Relaxed point defects in CuInSTe (Cc)

Each is one defect in a periodic cell, named by the atoms that it adds and removes. Nearby atoms may have rearranged, and its site needn't be the most stable one. Unless it was free, the lattice is the bulk crystal's, which may come from another functional.

One S vacancy (Cu12In12S11Te12, charge -2), loosely relaxed in r2SCAN+rVV10:
47
Lattice="4.1247 8.2582 -5.8623 -4.1247 8.2582 5.8623 8.2629 4.1291 5.8734" pbc="T T T"
In 2.23 11.301 -2.915
Te 4.05 7.057 -1.452
Te 8.067 11.289 -1.468
S 4.286 11.488 -1.483
Cu 4.023 4.87 0.047
In 0.021 5.294 -0.029
Cu 8.009 9.181 0.022
In 4.273 9.427 -0.019
Cu 4.019 13.268 -0.033
In 8.517 13.552 -0.004
Cu -0.029 0.832 0.081
In 0.239 13.661 0.068
S 2.108 5.029 1.355
S 6.271 9.225 1.514
Te 1.92 9.428 1.49
Te 10.176 9.452 1.459
S 2.272 13.37 1.489
S 10.541 13.353 1.529
Te 6.11 13.818 1.481
Te 5.996 4.96 1.698
Cu 1.893 3.273 2.839
Cu 5.997 7.372 2.837
In 2.13 7.005 2.91
In 6.349 11.382 2.875
Cu 1.83 11.654 2.915
In 2.269 15.511 2.874
In -1.881 11.246 2.963
Cu 10.196 11.589 2.958
Cu 6.065 15.791 3.222
Te -0.237 7.108 4.316
S 4.215 7.305 4.309
Te 3.991 11.327 4.335
Te 8.074 7.069 4.384
S 0.117 11.44 4.383
S 8.368 11.494 4.385
Te 8.201 15.362 4.547
S 4.196 15.624 4.512
Cu 3.764 9.109 5.61
In 1.074 9.336 5.817
Cu 8.054 13.149 5.941
In 4.1 13.578 6.009
Te -1.826 9.475 7.141
Te 5.813 9.434 7.25
S 6.243 13.328 7.339
In 2.235 10.241 8.812
Cu 5.87 11.587 8.791
S 4.164 11.482 10.312

One S vacancy (Cu12In12S11Te12, charge -1, atomic moments summing to 0.7 μB), loosely relaxed in r2SCAN+rVV10:
47
Lattice="4.1247 8.2582 -5.8623 -4.1247 8.2582 5.8623 8.2629 4.1291 5.8734" pbc="T T T"
In 2.245 11.284 -2.926
Te 8.078 11.235 -1.455
S 4.29 11.494 -1.483
Te 4.042 7.063 -1.449
Cu 4.019 4.88 0.04
In 0.055 5.286 -0.038
Cu 8.032 9.121 0.05
In 4.276 9.432 -0.016
Cu 4.025 13.283 -0.042
In 8.515 13.527 0.002
In 0.229 13.645 0.069
S 2.125 5.033 1.372
S 6.271 9.2 1.518
Te 10.187 9.436 1.478
Te 1.9 9.455 1.461
S 10.54 13.333 1.519
S 2.272 13.37 1.476
Te 6.108 13.775 1.48
Te 5.991 5.003 1.69
Cu 1.901 3.269 2.842
In 2.142 7.038 2.88
Cu 5.973 7.389 2.887
In 6.338 11.341 2.902
Cu 1.821 11.667 2.906
In 2.251 15.495 2.88
In -1.862 11.229 2.982
Cu 10.191 11.582 2.96
Cu 6.05 15.822 3.152
Te -0.192 7.146 4.346
Te 8.082 7.063 4.385
S 4.185 7.312 4.358
Te 3.955 11.318 4.354
S 0.146 11.422 4.414
S 8.367 11.492 4.387
Te 8.171 15.395 4.482
S 4.206 15.608 4.478
Cu 3.784 9.13 5.668
Cu 8.205 4.921 5.912
In 0.973 9.341 5.911
Cu 8.041 13.181 5.902
In 4.117 13.581 6.008
Te -1.876 9.461 7.139
Te 5.869 9.444 7.273
S 6.258 13.338 7.328
In 2.221 10.374 8.756
Cu 5.927 11.594 8.79
S 4.183 11.45 10.262

One Te vacancy (Cu12In12S12Te11, charge +2), loosely relaxed in r2SCAN+rVV10:
47
Lattice="4.1247 8.2582 -5.8623 -4.1247 8.2582 5.8623 8.2629 4.1291 5.8734" pbc="T T T"
In 2.173 11.269 -2.973
Te 3.912 7.186 -1.558
S 4.241 11.441 -1.552
Te 8.064 11.119 -1.495
Cu 4.039 13.156 -0.078
Cu 4.026 5.078 -0.041
In 0.14 5.282 0.026
Cu 8.022 8.969 0.019
In 4.352 9.458 0.011
In 0.069 13.522 -0.037
In 8.375 13.493 -0.018
S 2.209 13.311 1.265
S 2.236 5.044 1.39
Te 6.063 5.369 1.484
S 6.321 9.154 1.518
Te 10.122 9.42 1.458
Te 1.97 9.476 1.476
S 10.389 13.31 1.489
Te 6.027 13.531 1.465
In 2.256 7.072 2.869
Cu 10.021 11.563 2.881
Cu 1.915 11.728 2.888
Cu 6.018 7.466 3.021
In -1.879 11.248 2.962
In 6.403 11.215 2.951
Cu 5.996 15.604 2.984
Cu 1.911 3.723 3.118
In 2.189 14.659 3.31
Te -0.128 7.13 4.415
S 4.223 7.328 4.435
Te 3.987 11.262 4.408
S 0.169 11.574 4.392
Te 8.105 15.297 4.404
S 4.227 15.519 4.425
Te 8.161 7.063 4.459
S 8.386 11.462 4.453
In 0.993 9.461 5.403
Cu 7.665 4.885 5.662
Cu 3.831 9.082 5.871
Cu 8.136 13.195 5.905
In 4.386 13.53 6.006
Te 6.007 9.485 7.316
S 6.418 13.329 7.395
S 2.21 9.158 7.522
In 2.223 11.307 8.829
Cu 6.042 11.606 8.811
S 4.282 11.471 10.281

One Te vacancy (Cu12In12S12Te11, charge -2), relaxed in r2SCAN+rVV10:
47
Lattice="4.1247 8.2582 -5.8623 -4.1247 8.2582 5.8623 8.2629 4.1291 5.8734" pbc="T T T"
In 2.249 11.241 -2.91
Te 4.1 7.003 -1.524
Te 8.135 11.131 -1.47
S 4.318 11.374 -1.503
Cu 3.98 13.166 -0.122
Cu 3.981 4.85 -0.05
In 0.172 5.251 0.044
Cu 8.084 8.928 0.011
In 4.321 9.274 -0.021
In 8.423 13.492 0.013
In 0.234 13.45 0.052
Te 1.966 9.454 1.447
S 2.286 13.377 1.384
S 2.235 5.094 1.453
Te 6.071 5.261 1.47
S 6.351 9.126 1.504
Te 10.187 9.417 1.451
S 10.447 13.263 1.541
Te 6.052 13.53 1.453
In 2.24 15.954 2.467
Cu 1.985 11.698 2.835
In -1.779 11.227 2.934
In 6.37 11.204 2.944
Cu 5.996 15.732 2.924
In 2.16 7.156 3.013
Cu 6.072 7.384 2.973
Cu 10.199 11.507 3.02
Cu 1.954 3.649 3.096
S 0.243 11.486 4.263
S 4.217 15.537 4.348
S 4.277 7.289 4.416
Te 4.001 11.191 4.399
S 8.391 11.414 4.433
Te 8.112 15.292 4.374
Te 8.212 7.016 4.457
Te -0.112 7.232 4.555
Cu 7.731 4.81 5.703
In 4.318 13.573 5.831
Cu 3.898 9.021 5.874
Cu 8.105 13.165 5.893
In -0.488 9.818 6.383
S 2.127 9.161 7.296
Te 6.036 9.432 7.333
S 6.333 13.292 7.352
In 2.29 11.136 8.746
Cu 6.127 11.572 8.857
S 4.292 11.383 10.282

One Te vacancy (Cu12In12S12Te11, charge +1, atomic moments summing to 0.7 μB), loosely relaxed in r2SCAN+rVV10:
47
Lattice="4.1247 8.2582 -5.8623 -4.1247 8.2582 5.8623 8.2629 4.1291 5.8734" pbc="T T T"
In 2.145 11.285 -2.961
Te 3.918 7.233 -1.57
S 4.242 11.413 -1.588
Te 8.036 11.13 -1.485
Cu 4.04 5.105 -0.061
Cu 4.066 13.111 -0.114
In 0.135 5.28 0.036
Cu 7.997 8.969 0.022
In 4.355 9.465 0.012
In 0.081 13.527 -0.035
In 8.367 13.504 -0.022
S 2.229 13.346 1.208
S 2.248 5.034 1.366
Te 10.11 9.445 1.436
Te 6.065 5.356 1.496
S 6.317 9.176 1.539
Te 1.996 9.491 1.511
S 10.378 13.327 1.491
Te 6.018 13.548 1.462
In 2.203 7.041 2.889
Cu 10.022 11.572 2.882
Cu 1.961 11.769 2.855
Cu 6.008 7.465 3.015
In -1.882 11.297 2.968
In 6.425 11.251 2.964
Cu 5.96 15.605 3.021
Cu 1.903 3.711 3.086
In 2.168 14.408 3.481
S 0.168 11.637 4.336
Te -0.171 7.065 4.417
S 4.212 7.324 4.419
Te 4.019 11.292 4.416
Te 8.09 15.294 4.417
Te 8.149 7.071 4.452
S 8.407 11.474 4.474
S 4.204 15.512 4.457
In 1.162 9.442 5.219
Cu 7.661 4.891 5.669
Cu 3.816 9.071 5.872
Cu 8.163 13.209 5.938
In 4.413 13.557 6.039
Te 5.979 9.488 7.294
S 6.438 13.341 7.429
S 2.187 9.144 7.551
In 2.202 11.265 8.826
Cu 6.029 11.595 8.817
S 4.263 11.478 10.279

One Te vacancy (Cu12In12S12Te11, charge -1, atomic moments summing to 0.7 μB), relaxed in r2SCAN+rVV10:
47
Lattice="4.1247 8.2582 -5.8623 -4.1247 8.2582 5.8623 8.2629 4.1291 5.8734" pbc="T T T"
In 2.249 11.251 -2.927
Te 4.163 7.068 -1.606
Te 8.121 11.148 -1.491
S 4.3 11.404 -1.495
Cu 4.02 4.941 -0.066
In 0.177 5.267 0.033
Cu 8.076 8.977 0.014
In 4.331 9.308 -0.028
Cu 3.92 13.149 -0.042
In 0.209 13.462 0.036
In 8.414 13.505 0.012
S 2.26 5.097 1.419
Te 1.963 9.468 1.447
Te 6.081 5.306 1.466
S 6.344 9.146 1.502
Te 10.183 9.412 1.469
S 2.217 13.349 1.469
S 10.444 13.277 1.525
Te 6.034 13.539 1.452
In 2.344 15.852 2.484
Cu 1.874 11.638 2.93
Cu 6.002 15.733 2.922
In 2.19 7.152 2.981
Cu 6.071 7.417 2.982
In -1.791 11.221 2.958
In 6.373 11.217 2.951
Cu 10.213 11.522 3.005
Cu 1.938 3.691 3.097
S 4.272 7.299 4.411
Te 3.993 11.203 4.396
S 0.16 11.405 4.434
S 8.412 11.428 4.422
Te 8.122 15.295 4.376
S 4.231 15.573 4.358
Te 8.203 7.026 4.465
Te -0.132 7.144 4.487
Cu 7.736 4.818 5.697
In 4.32 13.572 5.825
Cu 3.914 9.036 5.858
Cu 8.109 13.163 5.891
In -0.343 9.473 6.323
S 2.149 9.164 7.295
Te 6.04 9.433 7.316
S 6.338 13.311 7.34
In 2.276 11.177 8.744
Cu 6.09 11.581 8.81
S 4.293 11.394 10.273

One Cu vacancy (Cu11In12S12Te12, charge -1), loosely relaxed in r2SCAN+rVV10:
47
Lattice="4.1247 8.2582 -5.8623 -4.1247 8.2582 5.8623 8.2629 4.1291 5.8734" pbc="T T T"
In 2.249 11.305 -2.958
Te 3.989 7.075 -1.468
S 4.271 11.466 -1.467
Te 8.107 11.226 -1.425
Cu 3.96 4.91 0.01
In 0.116 5.296 0.04
Cu 8.09 9.055 0.025
In 4.299 9.418 0.008
Cu 3.971 13.197 0.003
In 0.191 13.539 0.004
In 8.436 13.607 -0.009
Te 1.935 1.175 1.444
S 2.182 5.057 1.451
Te 6.065 5.309 1.457
S 6.326 9.211 1.477
Te 1.925 9.434 1.468
Te 10.2 9.434 1.474
S 2.218 13.311 1.482
S 10.452 13.339 1.483
Te 6.064 13.607 1.478
Cu 1.909 3.33 2.918
Cu 6.002 7.459 2.911
Cu 10.154 11.599 2.928
In 2.252 15.37 2.94
In 2.273 7.087 2.952
In -1.877 11.224 2.952
In 6.328 11.269 2.962
Cu 1.966 11.588 2.969
Cu 6.018 15.778 2.956
Te -0.147 7.085 4.366
Te 8.12 7.086 4.393
S 4.269 7.338 4.373
S 0.157 11.442 4.407
S 8.395 11.455 4.398
Te 8.139 15.332 4.406
S 4.266 15.587 4.424
Te 4.011 11.127 4.472
In 4.299 13.496 5.833
Cu 8.075 4.923 5.865
In 0.239 9.392 5.905
Cu 8.085 13.171 5.878
Te 5.956 9.411 7.23
S 6.319 13.32 7.332
S 2.232 9.22 7.367
Cu 6.015 11.524 8.734
In 2.216 11.229 8.814
S 4.27 11.452 10.262

One In vacancy (Cu12In11S12Te12, charge -3), loosely relaxed in r2SCAN+rVV10:
47
Lattice="4.1247 8.2582 -5.8623 -4.1247 8.2582 5.8623 8.2629 4.1291 5.8734" pbc="T T T"
In 2.258 11.255 -2.941
Te 4.03 7.064 -1.467
Te 8.121 11.224 -1.511
S 4.281 11.474 -1.48
Cu 3.914 13.296 -0.117
Cu 3.955 4.846 -0.045
In 0.188 5.25 0.02
Cu 8.068 9.066 -0.034
In 4.263 9.415 -0.013
In 8.437 13.532 -0.002
In 0.201 13.573 0.006
Te 10.179 9.418 1.445
Te 6.042 13.557 1.444
S 2.216 5.073 1.459
Te 6.043 5.269 1.478
S 6.313 9.195 1.454
Te 1.942 9.439 1.509
S 2.215 13.346 1.47
S 10.47 13.324 1.476
Cu 1.871 3.232 2.82
In 2.237 15.532 2.809
Cu 5.989 7.451 2.909
In 6.355 11.247 2.949
Cu 10.188 11.573 2.93
Cu 6.044 15.734 2.934
In -1.773 11.24 3.008
Cu 1.798 11.67 2.96
In 2.069 7.062 3.059
Te 8.115 7.087 4.362
S 4.238 7.329 4.403
Te 3.969 11.205 4.41
S 0.142 11.357 4.449
S 8.41 11.447 4.41
Te 8.147 15.334 4.42
S 4.25 15.568 4.39
Te -0.131 7.323 4.602
Cu 8.177 4.952 5.945
Cu 3.879 9.014 5.945
Cu 8.107 13.173 5.906
In 4.291 13.549 5.893
Te -1.977 9.473 7.117
S 2.092 9.141 7.299
Te 6.049 9.457 7.324
S 6.325 13.31 7.361
In 2.275 11.075 8.72
Cu 6.121 11.573 8.891
S 4.247 11.476 10.277

One In vacancy (Cu12In11S12Te12, charge -2, atomic moments summing to 0.8 μB), loosely relaxed in r2SCAN+rVV10:
47
Lattice="4.1247 8.2582 -5.8623 -4.1247 8.2582 5.8623 8.2629 4.1291 5.8734" pbc="T T T"
In 2.238 11.257 -2.946
Te 4.035 7.067 -1.47
Te 8.131 11.21 -1.508
S 4.29 11.468 -1.497
Cu 3.952 13.24 -0.075
Cu 3.954 4.855 -0.04
In 0.182 5.261 0.007
Cu 8.061 9.059 -0.03
In 4.273 9.406 -0.002
In 8.448 13.524 -0.011
In 0.194 13.565 0.007
Cu -0.057 0.835 0.086
Te 10.166 9.433 1.442
S 2.207 5.081 1.467
Te 6.035 5.27 1.492
S 6.315 9.192 1.459
Te 1.929 9.442 1.501
S 2.231 13.345 1.469
S 10.483 13.324 1.474
Te 6.073 13.562 1.465
Cu 1.894 3.238 2.825
In 2.245 15.526 2.828
Cu 5.978 7.455 2.915
Cu 10.193 11.576 2.931
Cu 6.036 15.747 2.939
In -1.799 11.248 2.992
In 6.359 11.24 2.951
Cu 1.809 11.661 2.951
In 2.085 7.099 3.055
Te 8.104 7.085 4.367
S 4.232 7.334 4.41
Te 3.976 11.204 4.398
S 0.138 11.385 4.422
S 8.41 11.455 4.405
Te 8.141 15.33 4.42
S 4.253 15.564 4.395
Te -0.191 7.272 4.598
Cu 3.87 9.033 5.938
Cu 8.095 13.172 5.903
In 4.278 13.543 5.89
Te -1.933 9.463 7.104
S 2.09 9.138 7.291
Te 6.049 9.47 7.326
S 6.315 13.311 7.357
In 2.272 11.076 8.715
Cu 6.097 11.57 8.876
S 4.24 11.481 10.288

One interstitial S atom (Cu12In12S13Te12, charge -2), loosely relaxed in r2SCAN+rVV10:
49
Lattice="4.1247 8.2582 -5.8623 -4.1247 8.2582 5.8623 8.2629 4.1291 5.8734" pbc="T T T"
In 2.212 11.203 -3.099
Cu 1.943 7.132 -2.692
Te 8.167 11.246 -1.464
S 4.228 11.486 -1.483
Te 4.11 7.004 -1.344
Cu 8.134 9.059 -0.035
In 4.303 9.443 -0.027
Cu 3.995 13.234 -0.039
In 0.207 13.487 0.041
Cu 4.001 4.81 0.055
In 8.666 13.541 0.065
S 2.128 4.955 1.312
Te 1.854 9.538 1.316
S 6.357 9.191 1.414
Te 6.122 13.561 1.393
Te 1.974 1.242 1.491
Te 6.113 5.251 1.452
Te 10.202 9.342 1.503
S 2.261 13.329 1.48
S 10.591 12.955 1.798
In 1.882 7.084 2.615
Cu 5.855 7.459 2.807
In 6.376 11.251 2.881
Cu 1.973 11.579 2.931
In 2.253 15.4 2.916
Cu 6.017 15.699 2.881
Cu 1.891 3.389 2.968
In -2.013 11.202 3.09
Cu -2.227 8.023 3.187
S 3.882 7.195 3.899
S 0.162 11.46 4.348
Te 8.118 15.38 4.315
Te 7.927 7.017 4.438
Te 4.045 11.066 4.415
S 8.342 11.397 4.438
S 4.284 15.562 4.377
Te -0.135 7.285 4.54
Cu 3.729 8.737 5.625
Cu 8.034 13.226 5.743
In 4.314 13.465 5.802
In 8.219 9.35 5.91
In 0.316 9.549 5.994
Cu 8.04 4.884 6.063
S 5.421 7.485 6.369
S 6.336 13.468 7.267
S 2.336 9.217 7.392
Te 6.47 9.925 7.886
In 2.346 11.238 8.87
S 4.298 11.502 10.404

One interstitial S atom (Cu12In12S13Te12, charge -1, atomic moments summing to 0.7 μB), loosely relaxed in r2SCAN+rVV10:
49
Lattice="4.1247 8.2582 -5.8623 -4.1247 8.2582 5.8623 8.2629 4.1291 5.8734" pbc="T T T"
In 2.21 11.058 -3
S 4.24 11.436 -1.489
Te 4.081 7.011 -1.394
Te 8.146 11.292 -1.439
Cu 4.016 4.831 0.022
In 0.053 5.244 0.022
Cu 8.101 9.089 -0.048
In 4.327 9.404 -0.009
Cu 3.986 13.179 -0.038
In 0.207 13.494 0.035
In 8.613 13.665 0.046
S 2.178 4.95 1.338
S 6.362 9.189 1.439
Te 1.884 9.502 1.352
Te 6.102 13.569 1.394
Te 1.951 1.21 1.47
Te 6.103 5.269 1.451
Te 10.185 9.352 1.466
S 2.257 13.311 1.471
S 10.539 12.95 1.682
In 2.003 7.063 2.651
Cu 5.927 7.452 2.841
In 6.38 11.257 2.888
Cu 1.973 11.57 2.932
In 2.26 15.378 2.916
Cu 5.991 15.697 2.882
Cu 1.905 3.355 2.958
In -1.995 11.239 3.043
Cu 10.182 11.29 3.122
S 3.979 7.229 3.991
S 0.159 11.452 4.339
Te 8.099 15.371 4.332
Te 7.975 7.046 4.44
Te 4.055 11.106 4.426
S 8.354 11.421 4.436
S 4.273 15.582 4.392
Te -0.13 7.187 4.468
Cu 3.706 8.82 5.667
Cu 8.056 13.225 5.785
In 4.318 13.494 5.822
In 0.236 9.503 5.916
Cu 8.045 4.909 6.008
S 5.444 7.67 6.516
S 6.342 13.437 7.299
S 2.231 9.209 7.363
Te 6.495 9.852 7.904
In 2.276 11.238 8.85
Cu 5.99 12.084 9.043
S 4.253 11.49 10.378

One interstitial Te atom (Cu12In12S12Te13, charge -2), loosely relaxed in r2SCAN+rVV10:
49
Lattice="4.1247 8.2582 -5.8623 -4.1247 8.2582 5.8623 8.2629 4.1291 5.8734" pbc="T T T"
Te 3.982 7.031 -1.421
S 4.426 11.384 -1.258
Te 8.208 11.486 -1.203
Cu 4.076 4.862 -0.009
Cu 8.003 9.21 0.049
Cu 3.939 13.171 0.023
In 4.348 9.343 0.088
In 0.193 4.889 0.291
In 8.527 14.001 0.48
S 2.094 13.353 1.338
Te 1.904 9.384 1.442
S 10.645 13.095 1.44
Te 1.927 1.225 1.477
S 2.42 5.023 1.541
Te 6.089 5.298 1.506
Te 10.145 9.525 1.475
S 6.32 9.195 1.602
Te 5.983 13.525 1.567
In -0.723 2.978 2.237
Cu 1.657 11.631 2.729
In 2.285 7.073 2.943
In -1.936 11.333 2.854
In 2.146 15.356 2.882
Cu 5.97 7.44 3.003
Cu 10.159 11.611 3.03
Cu 5.771 15.696 2.98
Cu 2.091 3.374 3.115
In 6.362 11.204 3.151
Te 3.729 11.442 4.182
Te 8.136 6.907 4.306
Te -0.172 6.961 4.286
S 0.064 11.424 4.353
S 4.208 7.474 4.456
S 8.494 11.223 4.461
S 4.051 15.711 4.469
Te 7.776 15.033 4.594
Cu 8.184 4.724 5.739
In 0.062 9.325 5.747
Cu 3.592 9.317 5.7
In 8.303 17.472 5.761
Cu 8.094 12.867 5.941
In 4.307 13.609 5.863
Te 5.966 10.202 6.559
S 1.966 9.19 7.334
S 6.333 13.389 7.36
Te 4.911 8.158 8.214
Cu 6.016 11.602 8.725
In 2.141 11.22 8.873
S 4.305 11.269 10.163

One interstitial Te atom (Cu12In12S12Te13, charge -1, atomic moments summing to 0.7 μB), loosely relaxed in r2SCAN+rVV10:
49
Lattice="4.1247 8.2582 -5.8623 -4.1247 8.2582 5.8623 8.2629 4.1291 5.8734" pbc="T T T"
Te 3.973 7.047 -1.415
Te 8.117 11.463 -1.266
S 4.367 11.396 -1.231
Cu 4.034 4.878 0.002
Cu 7.992 9.215 0.038
Cu 3.927 13.203 0.044
In 0.272 5.063 0.076
In 4.333 9.339 0.113
In 8.517 13.939 0.43
Te 1.958 1.155 1.446
S 10.684 13.101 1.368
S 2.092 13.345 1.372
S 2.339 5.014 1.517
Te 6.054 5.307 1.53
Te 1.893 9.391 1.471
Te 10.126 9.534 1.471
S 6.322 9.193 1.61
Te 5.984 13.549 1.56
In -0.734 2.939 2.26
Te 9.074 16.326 2.431
Cu 1.679 11.634 2.776
In -1.939 11.344 2.864
In 2.156 15.33 2.921
Cu 1.937 3.315 3.025
In 2.257 7.069 2.957
Cu 5.985 7.444 3.018
Cu 10.207 11.645 2.977
Cu 5.81 15.704 2.995
In 6.34 11.227 3.111
Te 3.752 11.417 4.241
Te -0.185 6.982 4.311
Te 8.133 6.92 4.357
S 8.502 11.322 4.388
S 0.063 11.439 4.365
S 4.208 7.446 4.452
S 4.073 15.708 4.474
Te 7.772 15.047 4.639
Cu 8.236 4.683 5.71
Cu 3.645 9.267 5.713
In 0.134 9.343 5.757
In 8.306 17.495 5.8
In 4.272 13.623 5.885
Cu 8.086 12.872 5.971
Te 6.046 10.144 6.594
S 2.035 9.192 7.355
S 6.307 13.401 7.362
Cu 6.029 11.601 8.712
In 2.123 11.224 8.89
S 4.305 11.242 10.132

One interstitial In atom (Cu12In13S12Te12, charge +3), relaxed in r2SCAN+rVV10:
49
Lattice="4.1247 8.2582 -5.8623 -4.1247 8.2582 5.8623 8.2629 4.1291 5.8734" pbc="T T T"
In 2.289 11.176 -2.922
Te 3.958 7.078 -1.495
Te 8.059 11.204 -1.502
S 4.269 11.48 -1.452
In 4.342 9.391 -0.06
Cu 3.749 4.987 0.025
Cu 8.012 9.065 -0.012
In 0.178 13.454 0.025
Cu 3.937 13.099 0.078
In 8.445 13.432 0.088
Te 5.906 5.274 1.447
Te 10.139 9.465 1.392
Te 1.882 1.263 1.466
S 2.033 5.254 1.515
S 6.297 9.186 1.481
Te 1.949 9.515 1.531
S 10.512 13.29 1.464
S 2.191 13.367 1.485
Te 6.039 13.596 1.471
In -0.054 7.212 1.609
In -1.82 11.287 2.825
Cu 1.848 3.462 2.89
Cu 6.013 7.429 2.869
In 6.295 11.251 2.907
Cu 10.156 11.572 2.895
In 2.222 15.439 2.935
Cu 5.959 15.728 2.926
Cu 1.849 11.711 2.987
In 2.544 7.246 3.191
Te 8.151 6.77 4.165
S 8.395 11.352 4.33
Te 8.127 15.307 4.319
Te 3.947 11.185 4.383
S 0.081 11.541 4.418
S 4.237 15.606 4.407
Te -0.04 7.099 4.513
S 4.503 7.325 4.601
In 8.481 9.072 5.489
Cu 8.141 13.19 5.731
In 4.121 13.55 5.812
Cu 8.125 4.814 5.872
Cu 3.87 9.084 5.88
In 0.146 9.553 5.937
Te 6.11 9.356 7.201
S 6.232 13.348 7.238
S 2.176 9.198 7.362
In 2.223 11.244 8.829
Cu 5.98 11.645 8.833
S 4.285 11.352 10.265

One interstitial In atom (Cu12In13S12Te12, charge +1), relaxed in r2SCAN+rVV10:
49
Lattice="4.1247 8.2582 -5.8623 -4.1247 8.2582 5.8623 8.2629 4.1291 5.8734" pbc="T T T"
In 2.09 10.126 -1.853
Te 7.934 11.144 -1.654
Te 3.973 7.159 -1.412
S 4.349 11.513 -1.164
In 0.1 5.457 -0.079
Cu 3.886 4.931 0.015
Cu 8.132 9.134 -0.019
In 0.217 13.683 -0.002
Cu 4.018 13.313 0.116
In 4.566 9.433 0.177
S 10.342 12.784 0.887
Te 1.946 1.101 1.334
S 2.095 5.015 1.421
Te 6.036 5.374 1.408
Te 2.016 9.511 1.447
Te 10.222 9.514 1.477
S 2.212 13.384 1.48
Te 6.124 13.719 1.503
In -0.831 2.641 1.632
S 6.525 9.224 1.62
Cu 1.617 3.219 2.847
In -1.811 11.262 2.819
In 2.211 7.087 2.852
Cu 6.029 7.441 2.948
In 6.367 11.371 2.921
Cu 1.922 11.669 2.935
Cu 10.18 11.706 2.924
Cu 5.889 15.896 2.862
In 2.216 15.375 2.982
Te 8.2 7.169 4.326
S 4.224 7.371 4.324
Te -0.128 7.076 4.35
Te 4.013 11.255 4.378
S 0.144 11.531 4.357
S 8.402 11.629 4.371
S 4.237 15.637 4.411
Te 7.931 15.57 4.397
Cu 8.173 4.91 5.626
In 4.149 5.241 5.64
In 0.241 9.451 5.741
Cu 4.001 9.081 5.818
Cu 8.16 13.406 5.83
In 4.331 13.571 5.863
S 2.209 9.273 7.25
Te 6.058 9.325 7.318
S 6.385 13.312 7.288
Cu 6.117 11.567 8.688
In 2.149 11.294 8.756
S 4.299 11.432 10.04

One interstitial In atom (Cu12In13S12Te12, charge +2, atomic moments summing to 0.7 μB), relaxed in r2SCAN+rVV10:
49
Lattice="4.1247 8.2582 -5.8623 -4.1247 8.2582 5.8623 8.2629 4.1291 5.8734" pbc="T T T"
In 2.038 10.001 -1.797
Te 7.993 11.177 -1.606
Te 3.988 7.123 -1.423
S 4.301 11.422 -1.264
In 0.119 5.496 -0.102
Cu 3.911 4.908 0.005
Cu 8.14 9.13 -0.021
Cu 3.98 13.231 0.009
In 0.216 13.646 -0.029
In 4.551 9.368 0.188
S 10.374 13.076 1.107
Te 1.972 1.081 1.344
S 2.119 5.026 1.4
Te 6.043 5.378 1.408
S 2.214 13.337 1.445
Te 6.055 13.677 1.433
Te 2.008 9.495 1.453
Te 10.23 9.536 1.46
S 6.526 9.23 1.604
In -0.672 2.84 1.67
Cu 1.705 3.225 2.842
Cu 5.848 15.84 2.817
In 2.204 7.076 2.865
Cu 6.018 7.456 2.93
In -1.829 11.29 2.85
In 6.325 11.367 2.908
Cu 1.927 11.658 2.941
Cu 10.189 11.692 2.941
In 2.232 15.33 2.957
Te -0.154 7.068 4.331
Te 8.168 7.182 4.346
S 4.227 7.367 4.318
S 8.365 11.643 4.349
Te 7.935 15.543 4.316
Te 4.003 11.239 4.405
S 0.149 11.506 4.356
S 4.234 15.633 4.406
Cu 8.163 4.924 5.669
In 4.173 5.278 5.684
In 0.26 9.427 5.736
Cu 4.017 9.054 5.831
Cu 8.127 13.41 5.845
In 4.326 13.579 5.86
S 2.22 9.249 7.254
Te 6.068 9.361 7.329
S 6.369 13.349 7.301
In 2.166 11.291 8.723
Cu 6.066 11.615 8.713
S 4.262 11.453 10.087

S in place of one Cu atom (Cu11In12S13Te12, charge +1), loosely relaxed in r2SCAN+rVV10:
48
Lattice="4.1247 8.2582 -5.8623 -4.1247 8.2582 5.8623 8.2629 4.1291 5.8734" pbc="T T T"
In 2.257 11.356 -2.882
Te 4.009 7.073 -1.435
Te 8.086 11.361 -1.364
S 4.282 11.525 -1.428
Cu 3.897 4.881 -0.026
In 0.072 5.281 -0.042
Cu 8.141 9.148 -0.033
In 4.284 9.439 -0.017
Cu 3.967 13.232 0.041
In 0.184 13.583 0.046
In 8.42 13.533 0.406
Te 6.091 5.265 1.319
S 2.118 5.018 1.37
S 6.362 9.322 1.376
Te 1.891 9.552 1.395
Te 1.981 1.248 1.487
Te 10.185 9.482 1.5
S 2.213 13.364 1.501
Te 5.936 13.61 1.633
S 10.56 13.338 1.658
Cu 6.199 7.482 2.603
In 2.129 7.153 2.706
In -1.919 11.258 2.944
Cu 1.903 3.384 2.959
In 6.258 11.237 3.013
Cu 1.968 11.635 2.962
Cu 10.16 11.572 3.033
In 2.251 15.42 2.955
Cu 5.976 15.827 3.018
S 4.385 6.799 3.745
Te -0.084 7.099 4.404
Te 8.048 7.07 4.369
S 0.137 11.45 4.359
S 8.342 11.486 4.406
Te 8.113 15.388 4.42
Te 3.95 11.066 4.49
S 4.242 15.623 4.466
S 4.111 7.717 5.591
In 4.349 13.467 5.758
In 0.265 9.468 5.927
Cu 8.039 13.214 5.85
Cu 8.098 5.002 5.957
S 6.313 13.341 7.333
Te 6.024 9.557 7.379
S 2.174 9.305 7.519
In 2.226 11.358 8.915
Cu 6.064 11.678 8.876
S 4.308 11.541 10.354
